Relaxed structures from a DFT study of Co substituting for Al at the coincidence interface of RuAl(110) with Ti-terminated TiN(111)

They can include metastable forms and reference structures, such as a clean host or a free molecule. Learned potentials proposed many of the starting structures, and made any amorphous part.

A periodic cell (Al77CoN63Ru78Ti84, net moment 2.8 μB), relaxed in r2SCAN with the first 68 atoms held:
303
Lattice="-2.9827 8.4365 0 -17.8964 -4.2182 0 0.049 0.2962 22.4024" pbc="T T T"
N -12.57 -0.913 18.349
N -15.535 -0.338 18.343
N -14.607 4.693 18.337
N -14.542 -3.151 18.364
N -17.485 -2.55 18.403
N -9.612 -1.518 18.416
N -18.515 0.248 18.357
N -7.617 0.705 18.439
N -10.617 1.309 18.4
N -13.598 1.882 18.378
N -16.556 2.457 18.387
N -19.497 3.048 18.406
N -8.658 3.514 18.415
N -11.647 4.104 18.364
N -3.623 5.074 18.389
N -6.622 5.694 18.447
N -4.571 7.875 18.431
N -4.587 0.071 18.464
N -2.596 2.283 18.455
N -5.631 2.909 18.454
N -9.627 6.313 18.472
Ti -12.896 -2.577 19.523
Ti -15.791 -1.997 19.533
Ti -11.995 2.434 19.497
Ti -0.883 2.808 19.515
Ti -14.958 3.036 19.514
Ti -12.997 5.222 19.54
Ti -4.922 6.165 19.546
Ti -7.98 -0.923 19.558
Ti -10.929 -0.317 19.562
Ti -13.887 0.222 19.587
Ti -2.849 0.608 19.623
Ti -16.855 0.752 19.596
Ti -5.904 1.201 19.615
Ti -8.972 1.828 19.593
Ti -3.946 3.429 19.582
Ti -17.883 3.623 19.553
Ti -7.011 4.033 19.61
Ti -10.038 4.619 19.611
Ti -1.94 5.539 19.564
Ti -7.95 6.827 19.589
Ti -2.895 8.449 19.572
Ru -15.34 4.634 21.64
Ru -18.453 4.808 21.649
Ru -12.335 0.42 21.672
Ru -9.36 0.365 21.673
Ru -15.378 0.53 21.69
Ru -18.414 0.641 21.697
Ru -0.652 0.641 21.748
Ru -12.19 4.625 21.726
Ru -3.452 4.836 21.716
Ru -6.486 0.363 21.788
Ru -9.165 4.659 21.817
Ru -6.302 4.822 21.774
Al -10.859 -1.746 21.929
Al -13.932 -1.593 21.899
Al -17.003 -1.483 21.92
Ru -3.638 0.549 21.852
Al -13.752 2.548 21.922
Al -10.732 2.527 21.921
Al -16.845 2.63 21.941
Al -7.798 2.546 21.99
Al -4.996 2.647 22.024
Al -2.088 2.718 21.974
Al -19.919 2.755 21.967
Al -10.791 6.669 22.092
Al -4.99 6.977 22.1
Al -7.888 6.814 22.215
Al -16.953 -3.95 1.536
Ru -15.446 -1.878 1.535
Ru -12.424 -1.933 1.528
Al -16.936 0.248 1.507
Al -13.909 0.189 1.494
Al -10.908 0.158 1.51
Ru -15.398 2.31 1.543
Al -16.917 4.437 1.493
Al -13.89 4.382 1.508
Al -2.031 4.486 1.545
Ru -9.43 -1.96 1.603
Ru -18.444 -1.839 1.587
Al -7.959 0.176 1.603
Al -2.046 0.271 1.624
Ru -12.386 2.274 1.557
Ru -9.416 2.281 1.6
Ru -6.464 2.314 1.646
Ru -18.425 2.364 1.561
Ru -3.511 2.358 1.634
Al -10.887 4.367 1.602
Al -4.967 4.455 1.624
Ru -3.508 6.602 1.64
Al -5.017 0.221 1.679
Al -7.903 4.407 1.665
Ru -9.442 6.495 1.736
Ru -6.461 6.568 1.741
Ru -18.419 0.228 3.647
Ru -15.425 0.212 3.606
Ru -12.419 0.198 3.615
Ru -18.404 4.446 3.639
Ru -15.414 4.422 3.627
Al -16.921 -1.887 3.681
Al -13.923 -1.9 3.65
Al -10.938 -1.913 3.688
Ru -9.445 0.197 3.677
Ru -6.479 0.207 3.749
Ru -0.511 0.234 3.695
Al -19.892 2.341 3.725
Al -16.917 2.328 3.664
Al -13.919 2.31 3.664
Al -10.926 2.309 3.709
Al -2.009 2.335 3.742
Ru -12.431 4.405 3.672
Ru -9.442 4.417 3.736
Ru -3.487 4.449 3.712
Ru -3.495 0.227 3.755
Al -7.955 2.317 3.763
Al -4.981 2.329 3.781
Ru -6.456 4.436 3.755
Al -10.958 6.526 3.782
Al -7.958 6.541 3.839
Al -4.965 6.554 3.811
Al -16.921 0.199 5.71
Al -13.932 0.213 5.669
Al -10.932 0.228 5.738
Al -16.904 4.426 5.736
Ru -18.394 -1.916 5.822
Ru -15.411 -1.9 5.769
Ru -12.426 -1.88 5.779
Ru -9.463 -1.879 5.844
Al -7.971 0.229 5.835
Al -1.984 0.205 5.837
Ru -18.398 2.306 5.808
Ru -15.432 2.31 5.774
Ru -12.446 2.328 5.789
Ru -9.458 2.346 5.85
Al -19.876 4.423 5.774
Al -13.936 4.438 5.754
Al -10.965 4.443 5.809
Al -1.989 4.416 5.797
Al -4.982 0.219 5.872
Ru -6.474 2.333 5.895
Ru -3.482 2.313 5.882
Al -7.97 4.445 5.856
Al -4.968 4.429 5.856
Ru -6.464 6.543 5.909
Ru -3.466 6.527 5.87
Ru -9.469 6.556 5.9
Al -13.893 -1.92 7.84
Ru -15.39 0.19 7.801
Ru -12.485 0.256 7.801
Al -16.854 -1.952 7.892
Al -10.95 -1.855 7.917
Ru -18.36 0.151 7.882
Ru -0.458 0.156 7.928
Ru -9.492 0.28 7.917
Al -16.917 2.299 7.896
Al -13.982 2.365 7.855
Al -11.007 2.386 7.915
Ru -18.376 4.394 7.885
Ru -15.425 4.442 7.877
Ru -12.472 4.478 7.92
Ru -3.458 0.195 7.981
Ru -6.485 0.253 7.991
Al -19.853 2.263 7.972
Al -4.97 2.317 8.025
Al -1.946 2.268 7.981
Al -8.001 2.372 8.009
Ru -6.489 4.444 7.972
Ru -3.456 4.388 7.957
Ru -9.505 4.481 7.958
Al -4.95 6.506 8.008
Al -10.982 6.602 8.006
Al -7.98 6.566 8.022
Al -16.829 0.07 9.834
Co -13.946 0.243 9.778
Al -11.069 0.387 9.835
Al -19.75 4.323 9.943
Al -1.91 4.293 9.949
Al -16.847 4.401 9.894
Al -14.036 4.515 9.926
Al -1.85 0.095 9.997
Al -4.921 0.207 10.019
Al -8.003 0.36 9.987
Al -4.994 4.419 9.974
Al -11.104 4.53 9.997
Al -8.089 4.502 9.993
Ru -15.199 -1.919 10.066
Ru -12.398 -1.735 10.139
Ru -12.697 2.384 10.105
Ru -18.196 -2.03 10.165
Ru -9.506 -1.746 10.241
Ru -18.373 2.209 10.195
Ru -15.513 2.223 10.151
Ru -9.656 2.423 10.185
Ru -3.419 6.406 10.219
Ru -6.46 6.518 10.226
Ru -9.507 6.632 10.244
Ru -3.383 2.245 10.266
Ru -6.501 2.415 10.274
Ti -13.892 0.218 12.214
Ti -12.937 -2.591 12.296
Ti -16.001 -1.992 12.288
Ti -11.8 2.436 12.296
Ti -1.044 2.825 12.343
Ti -14.839 3.027 12.302
Ti -17.892 3.628 12.335
Ti -12.865 5.227 12.321
Ti -2 5.736 12.349
Ti -4.982 6.303 12.32
Ti -7.949 6.833 12.329
Ti -7.921 -1.064 12.354
Ti -10.863 -0.457 12.361
Ti -3.063 0.615 12.382
Ti -16.915 0.895 12.375
Ti -5.957 1.196 12.392
Ti -8.838 1.835 12.374
Ti -3.952 3.431 12.362
Ti -6.878 4.02 12.4
Ti -9.84 4.619 12.42
Ti -3.058 8.467 12.402
N -14.26 -1.448 13.437
N -12.22 0.735 13.422
N -11.237 -2.087 13.473
N -17.266 -0.819 13.48
N -9.239 0.137 13.497
N -1.369 1.169 13.513
N -15.206 1.356 13.457
N -18.216 1.981 13.526
N -10.19 2.952 13.547
N -13.179 3.537 13.491
N -2.339 4.008 13.508
N -16.21 4.145 13.463
N -5.281 4.598 13.527
N -19.242 4.771 13.46
N -8.238 5.174 13.537
N -11.219 5.745 13.514
N -6.283 -0.47 13.566
N -4.311 1.769 13.551
N -7.228 2.363 13.577
N -3.323 6.807 13.559
N -6.302 7.393 13.573
Ti -14.588 -3.141 14.639
Ti -13.54 1.855 14.637
Ti -17.56 -2.518 14.686
Ti -9.575 -1.545 14.699
Ti -12.577 -0.93 14.662
Ti -15.568 -0.322 14.652
Ti -18.568 0.299 14.703
Ti -7.616 0.675 14.742
Ti -10.558 1.279 14.691
Ti -2.643 2.296 14.721
Ti -16.538 2.494 14.68
Ti -19.524 3.114 14.707
Ti -11.566 4.091 14.723
Ti -14.566 4.699 14.673
Ti -3.64 5.133 14.717
Ti -6.615 5.71 14.726
Ti -9.576 6.296 14.733
Ti -4.632 7.931 14.749
Ti -4.642 0.085 14.771
Ti -5.606 2.893 14.76
Ti -8.571 3.498 14.765
N -12.906 -2.605 15.903
N -15.881 -2.003 15.917
N -10.923 -0.391 15.929
N -13.902 0.206 15.902
N -16.877 0.805 15.923
N -11.915 2.411 15.928
N -14.892 3.011 15.911
N -17.874 3.625 15.932
N -12.909 5.234 15.934
N -7.933 -0.99 15.98
N -2.971 0.624 15.993
N -5.948 1.224 16.007
N -8.928 1.821 15.979
N -0.976 2.822 15.954
N -3.963 3.431 15.983
N -6.943 4.042 15.999
N -9.926 4.641 15.98
N -1.97 5.637 15.957
N -4.957 6.249 15.988
N -7.935 6.849 16.006
N -2.964 8.452 15.96
Ti -14.213 -1.465 17.138
Ti -13.266 3.556 17.147
Ti -11.24 -2.057 17.17
Ti -17.204 -0.875 17.166
Ti -6.281 -0.45 17.241
Ti -9.282 0.163 17.213
Ti -12.261 0.758 17.177
Ti -1.29 1.141 17.227
Ti -15.22 1.344 17.184
Ti -18.196 1.922 17.198
Ti -7.271 2.355 17.239
Ti -10.273 2.961 17.188
Ti -2.313 3.941 17.207
Ti -16.231 4.163 17.154
Ti -5.304 4.565 17.238
Ti -19.193 4.759 17.194
Ti -11.269 5.78 17.223
Ti -3.269 6.755 17.214
Ti -6.265 7.377 17.246
Ti -4.267 1.754 17.272
Ti -8.296 5.193 17.258

A periodic cell (Al77CoN63Ru78Ti84, net moment 2.5 μB), relaxed in r2SCAN with the first 68 atoms held:
303
Lattice="-2.9827 8.4365 0 -17.8964 -4.2182 0 0.049 0.2962 22.4024" pbc="T T T"
N -12.57 -0.913 18.349
N -15.535 -0.338 18.343
N -14.607 4.693 18.337
N -14.542 -3.151 18.364
N -17.485 -2.55 18.403
N -9.612 -1.518 18.416
N -18.515 0.248 18.357
N -7.617 0.705 18.439
N -10.617 1.309 18.4
N -13.598 1.882 18.378
N -16.556 2.457 18.387
N -19.497 3.048 18.406
N -8.658 3.514 18.415
N -11.647 4.104 18.364
N -3.623 5.074 18.389
N -6.622 5.694 18.447
N -4.571 7.875 18.431
N -4.587 0.071 18.464
N -2.596 2.283 18.455
N -5.631 2.909 18.454
N -9.627 6.313 18.472
Ti -12.896 -2.577 19.523
Ti -15.791 -1.997 19.533
Ti -11.995 2.434 19.497
Ti -0.883 2.808 19.515
Ti -14.958 3.036 19.514
Ti -12.997 5.222 19.54
Ti -4.922 6.165 19.546
Ti -7.98 -0.923 19.558
Ti -10.929 -0.317 19.562
Ti -13.887 0.222 19.587
Ti -2.849 0.608 19.623
Ti -16.855 0.752 19.596
Ti -5.904 1.201 19.615
Ti -8.972 1.828 19.593
Ti -3.946 3.429 19.582
Ti -17.883 3.623 19.553
Ti -7.011 4.033 19.61
Ti -10.038 4.619 19.611
Ti -1.94 5.539 19.564
Ti -7.95 6.827 19.589
Ti -2.895 8.449 19.572
Ru -15.34 4.634 21.64
Ru -18.453 4.808 21.649
Ru -12.335 0.42 21.672
Ru -9.36 0.365 21.673
Ru -15.378 0.53 21.69
Ru -18.414 0.641 21.697
Ru -0.652 0.641 21.748
Ru -12.19 4.625 21.726
Ru -3.452 4.836 21.716
Ru -6.486 0.363 21.788
Ru -9.165 4.659 21.817
Ru -6.302 4.822 21.774
Al -10.859 -1.746 21.929
Al -13.932 -1.593 21.899
Al -17.003 -1.483 21.92
Ru -3.638 0.549 21.852
Al -13.752 2.548 21.922
Al -10.732 2.527 21.921
Al -16.845 2.63 21.941
Al -7.798 2.546 21.99
Al -4.996 2.647 22.024
Al -2.088 2.718 21.974
Al -19.919 2.755 21.967
Al -10.791 6.669 22.092
Al -4.99 6.977 22.1
Al -7.888 6.814 22.215
Al -16.953 -3.951 1.537
Ru -15.446 -1.878 1.536
Ru -12.424 -1.934 1.528
Al -16.935 0.248 1.509
Al -13.909 0.189 1.494
Al -10.908 0.157 1.511
Ru -15.398 2.31 1.542
Al -16.918 4.436 1.492
Al -13.889 4.381 1.506
Al -2.029 4.485 1.546
Ru -9.429 -1.961 1.603
Ru -18.441 -1.84 1.589
Al -7.956 0.175 1.603
Al -2.041 0.27 1.628
Ru -12.384 2.273 1.555
Ru -9.414 2.279 1.6
Ru -6.461 2.313 1.646
Ru -18.425 2.363 1.561
Ru -3.508 2.356 1.635
Al -10.884 4.367 1.599
Al -4.963 4.454 1.625
Ru -3.506 6.601 1.639
Al -5.014 0.22 1.679
Al -7.9 4.406 1.664
Ru -9.439 6.495 1.735
Ru -6.458 6.568 1.741
Ru -15.421 0.209 3.609
Ru -12.42 0.196 3.618
Ru -18.403 4.44 3.64
Ru -15.412 4.417 3.623
Al -16.917 -1.889 3.686
Al -13.924 -1.904 3.651
Al -10.937 -1.913 3.686
Ru -18.417 0.225 3.65
Ru -9.441 0.195 3.676
Ru -6.474 0.206 3.749
Ru -0.506 0.236 3.702
Al -19.892 2.339 3.725
Al -16.916 2.324 3.662
Al -13.915 2.308 3.658
Al -10.924 2.307 3.705
Al -2.005 2.333 3.746
Ru -12.428 4.408 3.666
Ru -9.438 4.415 3.734
Ru -3.48 4.446 3.716
Ru -3.49 0.224 3.757
Al -7.951 2.315 3.763
Al -4.975 2.327 3.782
Ru -6.451 4.434 3.755
Al -10.952 6.526 3.781
Al -7.954 6.539 3.839
Al -4.959 6.553 3.812
Al -16.92 0.201 5.709
Al -13.933 0.214 5.686
Al -10.93 0.226 5.736
Al -16.906 4.426 5.737
Ru -18.389 -1.91 5.834
Ru -15.408 -1.901 5.776
Ru -12.425 -1.889 5.772
Ru -9.458 -1.881 5.838
Al -7.964 0.227 5.831
Al -1.975 0.205 5.841
Ru -18.397 2.3 5.809
Ru -15.427 2.313 5.762
Ru -12.442 2.336 5.778
Ru -9.453 2.344 5.847
Al -19.871 4.418 5.78
Al -13.931 4.435 5.75
Al -10.958 4.444 5.806
Al -1.976 4.413 5.809
Al -4.974 0.217 5.871
Ru -6.468 2.331 5.894
Ru -3.475 2.311 5.885
Al -7.964 4.443 5.856
Al -4.961 4.426 5.858
Ru -6.457 6.541 5.909
Ru -3.461 6.523 5.875
Ru -9.463 6.555 5.899
Al -13.887 -1.9 7.84
Ru -15.464 0.186 7.807
Ru -12.452 0.257 7.782
Al -13.982 2.342 7.843
Al -16.856 -1.966 7.904
Al -10.942 -1.856 7.912
Ru -0.453 0.145 7.94
Ru -18.321 0.152 7.935
Ru -9.473 0.278 7.911
Al -16.911 2.317 7.883
Al -11 2.384 7.912
Ru -18.366 4.398 7.895
Ru -15.415 4.445 7.869
Ru -12.468 4.472 7.911
Ru -6.475 0.249 7.987
Ru -3.449 0.192 7.984
Al -19.84 2.258 7.969
Al -4.962 2.314 8.025
Al -1.934 2.266 7.984
Al -7.993 2.37 8.007
Ru -6.48 4.44 7.974
Ru -3.44 4.383 7.959
Ru -9.498 4.478 7.956
Al -4.944 6.498 8.009
Al -10.975 6.595 8.003
Al -7.972 6.562 8.021
Al -13.958 0.23 9.703
Al -11.047 0.377 9.82
Al -16.826 4.398 9.896
Al -14.029 4.507 9.922
Co -16.83 0.05 9.969
Al -1.848 0.078 10.002
Al -4.918 0.201 10.019
Al -7.991 0.358 9.985
Al -19.74 4.304 9.951
Al -1.902 4.277 9.969
Al -4.984 4.414 9.973
Al -11.104 4.52 9.993
Al -8.084 4.497 9.991
Ru -15.232 -1.93 10.061
Ru -12.373 -1.754 10.125
Ru -15.532 2.216 10.121
Ru -12.673 2.386 10.094
Ru -18.179 -2.045 10.169
Ru -9.492 -1.75 10.241
Ru -18.344 2.173 10.188
Ru -9.647 2.419 10.186
Ru -3.407 6.392 10.219
Ru -6.454 6.511 10.225
Ru -9.499 6.626 10.243
Ru -3.378 2.234 10.265
Ru -6.492 2.414 10.274
Ti -12.955 -2.586 12.3
Ti -16.013 -1.986 12.282
Ti -13.887 0.223 12.323
Ti -16.918 0.882 12.296
Ti -11.799 2.435 12.301
Ti -1.044 2.824 12.345
Ti -14.829 3.018 12.287
Ti -17.902 3.627 12.328
Ti -12.865 5.224 12.322
Ti -4.982 6.303 12.321
Ti -7.949 6.832 12.33
Ti -7.925 -1.067 12.351
Ti -10.875 -0.46 12.355
Ti -3.063 0.616 12.38
Ti -5.957 1.194 12.392
Ti -8.84 1.831 12.374
Ti -3.953 3.43 12.362
Ti -6.878 4.017 12.4
Ti -9.842 4.62 12.417
Ti -2.004 5.737 12.35
Ti -3.062 8.471 12.399
N -14.27 -1.452 13.447
N -12.211 0.74 13.439
N -16.264 -3.661 13.458
N -11.239 -2.089 13.473
N -17.265 -0.816 13.475
N -9.242 0.134 13.497
N -1.371 1.171 13.513
N -15.22 1.358 13.454
N -18.217 1.983 13.515
N -10.19 2.95 13.548
N -13.183 3.538 13.493
N -2.34 4.01 13.506
N -16.212 4.142 13.452
N -5.281 4.597 13.527
N -8.239 5.172 13.536
N -11.22 5.744 13.513
N -6.284 -0.471 13.565
N -4.312 1.769 13.551
N -7.23 2.361 13.576
N -3.324 6.808 13.557
N -6.302 7.392 13.572
Ti -14.592 -3.136 14.639
Ti -17.564 -2.521 14.688
Ti -9.574 -1.547 14.7
Ti -12.575 -0.933 14.673
Ti -15.578 -0.32 14.658
Ti -18.566 0.306 14.692
Ti -7.614 0.675 14.743
Ti -10.571 1.273 14.689
Ti -13.539 1.862 14.652
Ti -2.643 2.298 14.722
Ti -16.534 2.487 14.661
Ti -19.532 3.119 14.709
Ti -11.566 4.092 14.723
Ti -14.57 4.695 14.668
Ti -3.639 5.133 14.715
Ti -6.616 5.709 14.726
Ti -9.578 6.295 14.732
Ti -4.634 7.932 14.747
Ti -4.642 0.084 14.771
Ti -5.607 2.893 14.759
Ti -8.572 3.497 14.765
N -12.908 -2.608 15.905
N -15.884 -2.003 15.92
N -10.922 -0.392 15.933
N -13.904 0.206 15.905
N -16.881 0.807 15.921
N -11.914 2.412 15.932
N -14.898 3.011 15.91
N -17.874 3.624 15.927
N -12.912 5.233 15.934
N -7.934 -0.991 15.979
N -2.972 0.624 15.993
N -5.949 1.224 16.007
N -8.929 1.819 15.977
N -0.976 2.825 15.952
N -3.964 3.431 15.983
N -6.943 4.042 15.999
N -9.926 4.641 15.98
N -1.97 5.637 15.955
N -4.957 6.249 15.987
N -7.935 6.848 16.005
N -2.964 8.452 15.96
Ti -14.214 -1.465 17.143
Ti -13.267 3.556 17.147
Ti -11.241 -2.058 17.17
Ti -17.206 -0.874 17.165
Ti -6.282 -0.45 17.24
Ti -9.281 0.163 17.213
Ti -12.261 0.759 17.182
Ti -1.29 1.14 17.227
Ti -15.223 1.345 17.184
Ti -18.197 1.921 17.193
Ti -7.27 2.355 17.24
Ti -10.273 2.961 17.189
Ti -2.312 3.941 17.207
Ti -16.231 4.163 17.154
Ti -5.304 4.564 17.237
Ti -19.194 4.759 17.193
Ti -11.268 5.78 17.223
Ti -3.269 6.755 17.212
Ti -6.265 7.378 17.247
Ti -4.268 1.754 17.271
Ti -8.296 5.193 17.258

A periodic cell (Al77CoN63Ru78Ti84, net moment 2.5 μB), relaxed in r2SCAN with the first 68 atoms held:
303
Lattice="-2.9827 8.4365 0 -17.8964 -4.2182 0 0.049 0.2962 22.4024" pbc="T T T"
N -12.57 -0.913 18.349
N -15.535 -0.338 18.343
N -14.607 4.693 18.337
N -14.542 -3.151 18.364
N -17.485 -2.55 18.403
N -9.612 -1.518 18.416
N -18.515 0.248 18.357
N -7.617 0.705 18.439
N -10.617 1.309 18.4
N -13.598 1.882 18.378
N -16.556 2.457 18.387
N -19.497 3.048 18.406
N -8.658 3.514 18.415
N -11.647 4.104 18.364
N -3.623 5.074 18.389
N -6.622 5.694 18.447
N -4.571 7.875 18.431
N -4.587 0.071 18.464
N -2.596 2.283 18.455
N -5.631 2.909 18.454
N -9.627 6.313 18.472
Ti -12.896 -2.577 19.523
Ti -15.791 -1.997 19.533
Ti -11.995 2.434 19.497
Ti -0.883 2.808 19.515
Ti -14.958 3.036 19.514
Ti -12.997 5.222 19.54
Ti -4.922 6.165 19.546
Ti -7.98 -0.923 19.558
Ti -10.929 -0.317 19.562
Ti -13.887 0.222 19.587
Ti -2.849 0.608 19.623
Ti -16.855 0.752 19.596
Ti -5.904 1.201 19.615
Ti -8.972 1.828 19.593
Ti -3.946 3.429 19.582
Ti -17.883 3.623 19.553
Ti -7.011 4.033 19.61
Ti -10.038 4.619 19.611
Ti -1.94 5.539 19.564
Ti -7.95 6.827 19.589
Ti -2.895 8.449 19.572
Ru -15.34 4.634 21.64
Ru -18.453 4.808 21.649
Ru -12.335 0.42 21.672
Ru -9.36 0.365 21.673
Ru -15.378 0.53 21.69
Ru -18.414 0.641 21.697
Ru -0.652 0.641 21.748
Ru -12.19 4.625 21.726
Ru -3.452 4.836 21.716
Ru -6.486 0.363 21.788
Ru -9.165 4.659 21.817
Ru -6.302 4.822 21.774
Al -10.859 -1.746 21.929
Al -13.932 -1.593 21.899
Al -17.003 -1.483 21.92
Ru -3.638 0.549 21.852
Al -13.752 2.548 21.922
Al -10.732 2.527 21.921
Al -16.845 2.63 21.941
Al -7.798 2.546 21.99
Al -4.996 2.647 22.024
Al -2.088 2.718 21.974
Al -19.919 2.755 21.967
Al -10.791 6.669 22.092
Al -4.99 6.977 22.1
Al -7.888 6.814 22.215
Al -16.953 -3.953 1.534
Ru -15.446 -1.882 1.534
Ru -12.423 -1.938 1.527
Al -16.933 0.244 1.509
Al -13.907 0.185 1.494
Al -10.906 0.154 1.512
Ru -15.396 2.306 1.543
Al -16.915 4.433 1.49
Al -13.887 4.378 1.508
Al -2.03 4.483 1.544
Ru -9.429 -1.964 1.603
Ru -18.443 -1.842 1.587
Al -7.958 0.172 1.604
Al -2.046 0.267 1.625
Ru -12.384 2.27 1.558
Ru -9.416 2.277 1.601
Ru -6.464 2.31 1.647
Ru -18.424 2.36 1.562
Ru -3.511 2.354 1.634
Al -10.885 4.365 1.603
Al -4.968 4.451 1.624
Ru -3.508 6.598 1.639
Al -5.019 0.217 1.68
Al -7.905 4.404 1.667
Ru -9.441 6.492 1.735
Ru -6.461 6.565 1.741
Al -13.922 -1.907 3.645
Ru -18.417 0.221 3.647
Ru -15.419 0.206 3.611
Ru -12.418 0.192 3.617
Ru -18.402 4.435 3.634
Ru -15.412 4.418 3.623
Al -16.918 -1.893 3.679
Al -10.934 -1.919 3.685
Ru -9.442 0.191 3.679
Ru -0.509 0.229 3.695
Al -19.892 2.333 3.724
Al -16.913 2.319 3.663
Al -13.913 2.305 3.666
Al -10.925 2.302 3.714
Al -2.009 2.328 3.742
Ru -12.427 4.401 3.673
Ru -9.441 4.407 3.741
Ru -3.486 4.443 3.711
Ru -6.479 0.203 3.752
Ru -3.494 0.221 3.756
Al -7.955 2.311 3.767
Al -4.981 2.324 3.781
Ru -6.456 4.431 3.755
Al -10.953 6.519 3.781
Al -7.959 6.535 3.839
Al -4.964 6.548 3.81
Al -16.917 0.191 5.709
Al -13.92 0.201 5.687
Al -10.928 0.214 5.739
Al -16.902 4.416 5.735
Ru -18.391 -1.925 5.821
Ru -15.408 -1.918 5.76
Ru -12.423 -1.896 5.768
Ru -9.456 -1.886 5.843
Al -7.974 0.22 5.844
Al -1.983 0.198 5.838
Ru -18.395 2.296 5.805
Ru -15.426 2.307 5.768
Ru -12.441 2.316 5.797
Al -19.874 4.411 5.774
Al -13.927 4.425 5.755
Al -10.961 4.435 5.813
Al -1.988 4.407 5.794
Al -4.981 0.212 5.873
Ru -9.456 2.327 5.862
Ru -6.474 2.325 5.897
Ru -3.481 2.305 5.881
Al -7.972 4.435 5.858
Al -4.968 4.421 5.854
Ru -9.466 6.549 5.903
Ru -6.464 6.536 5.908
Ru -3.465 6.519 5.869
Al -13.882 -1.915 7.829
Ru -15.411 0.171 7.78
Ru -12.4 0.239 7.814
Al -16.852 -1.965 7.891
Al -10.942 -1.892 7.903
Ru -18.369 0.14 7.88
Ru -0.457 0.147 7.928
Al -16.914 2.282 7.895
Al -13.976 2.328 7.855
Al -10.996 2.38 7.929
Ru -18.371 4.384 7.881
Ru -15.422 4.422 7.869
Ru -12.471 4.455 7.926
Ru -6.493 0.246 7.992
Ru -3.459 0.19 7.984
Ru -9.517 0.264 7.966
Al -19.85 2.256 7.971
Al -4.97 2.31 8.024
Al -1.947 2.259 7.981
Al -8.003 2.363 8.01
Ru -6.488 4.438 7.97
Ru -3.458 4.382 7.953
Ru -9.501 4.478 7.967
Al -4.95 6.5 8.006
Al -10.983 6.59 7.999
Al -7.978 6.563 8.022
Al -13.932 0.218 9.707
Al -16.834 0.056 9.822
Al -19.744 4.316 9.944
Al -1.916 4.285 9.949
Al -16.835 4.38 9.892
Al -14.037 4.486 9.928
Al -1.848 0.089 9.997
Al -4.927 0.202 10.018
Co -11.037 0.378 9.959
Al -8.001 0.364 10.006
Al -4.993 4.417 9.972
Al -11.107 4.525 9.999
Al -8.079 4.507 9.993
Ru -15.202 -1.955 10.062
Ru -12.355 -1.755 10.105
Ru -15.518 2.212 10.141
Ru -12.641 2.355 10.095
Ru -18.198 -2.038 10.168
Ru -9.514 -1.739 10.223
Ru -18.375 2.197 10.198
Ru -9.657 2.432 10.184
Ru -3.42 6.399 10.218
Ru -6.46 6.517 10.224
Ru -9.509 6.63 10.242
Ru -3.386 2.237 10.267
Ru -6.496 2.415 10.269
Ti -12.945 -2.581 12.283
Ti -16.005 -1.986 12.289
Ti -10.875 -0.439 12.284
Ti -13.893 0.237 12.325
Ti -11.795 2.438 12.296
Ti -1.043 2.827 12.344
Ti -14.827 3.028 12.305
Ti -17.896 3.631 12.334
Ti -12.867 5.235 12.316
Ti -2.001 5.738 12.349
Ti -4.982 6.305 12.32
Ti -7.949 6.833 12.328
Ti -7.921 -1.063 12.354
Ti -3.063 0.617 12.381
Ti -16.917 0.896 12.368
Ti -5.956 1.198 12.39
Ti -8.839 1.835 12.374
Ti -3.953 3.433 12.361
Ti -6.878 4.021 12.4
Ti -9.843 4.622 12.415
Ti -3.06 8.469 12.401
N -14.265 -1.449 13.444
N -12.209 0.743 13.434
N -16.26 -3.66 13.46
N -11.239 -2.081 13.462
N -17.266 -0.816 13.484
N -9.246 0.137 13.488
N -1.37 1.171 13.513
N -15.217 1.365 13.468
N -18.215 1.984 13.526
N -10.189 2.952 13.545
N -13.179 3.546 13.492
N -2.339 4.01 13.508
N -16.207 4.152 13.454
N -5.281 4.599 13.527
N -8.238 5.173 13.535
N -11.222 5.748 13.509
N -6.285 -0.468 13.563
N -4.311 1.77 13.55
N -7.23 2.364 13.573
N -3.323 6.809 13.559
N -6.303 7.393 13.572
Ti -14.587 -3.131 14.64
Ti -17.563 -2.519 14.687
Ti -9.579 -1.54 14.688
Ti -12.569 -0.931 14.66
Ti -15.572 -0.318 14.667
Ti -18.568 0.304 14.701
Ti -7.611 0.68 14.743
Ti -10.571 1.272 14.679
Ti -13.543 1.867 14.654
Ti -2.643 2.298 14.722
Ti -16.533 2.493 14.676
Ti -19.525 3.118 14.708
Ti -11.566 4.096 14.721
Ti -14.57 4.698 14.669
Ti -3.64 5.135 14.716
Ti -6.616 5.711 14.725
Ti -9.579 6.296 14.73
Ti -4.633 7.933 14.748
Ti -4.643 0.085 14.769
Ti -5.607 2.894 14.758
Ti -8.573 3.499 14.764
N -12.904 -2.603 15.902
N -15.882 -2.002 15.921
N -10.922 -0.39 15.928
N -13.9 0.207 15.905
N -16.88 0.808 15.927
N -11.912 2.414 15.93
N -14.894 3.016 15.913
N -17.874 3.627 15.931
N -12.911 5.239 15.931
N -7.936 -0.989 15.977
N -2.972 0.624 15.993
N -5.949 1.225 16.006
N -8.93 1.82 15.975
N -0.977 2.824 15.954
N -3.964 3.431 15.982
N -6.944 4.043 15.999
N -9.927 4.642 15.979
N -1.971 5.639 15.957
N -4.957 6.25 15.988
N -7.936 6.849 16.005
N -2.964 8.453 15.96
Ti -14.213 -1.465 17.143
Ti -13.266 3.557 17.147
Ti -11.241 -2.057 17.167
Ti -17.205 -0.875 17.167
Ti -6.283 -0.45 17.24
Ti -9.282 0.164 17.21
Ti -12.26 0.759 17.179
Ti -1.291 1.141 17.228
Ti -15.221 1.347 17.188
Ti -18.197 1.922 17.198
Ti -7.271 2.356 17.241
Ti -10.273 2.962 17.188
Ti -2.313 3.941 17.208
Ti -16.23 4.164 17.154
Ti -5.304 4.565 17.237
Ti -19.193 4.76 17.193
Ti -11.269 5.781 17.222
Ti -3.269 6.755 17.213
Ti -6.265 7.378 17.247
Ti -4.268 1.754 17.27
Ti -8.297 5.193 17.257
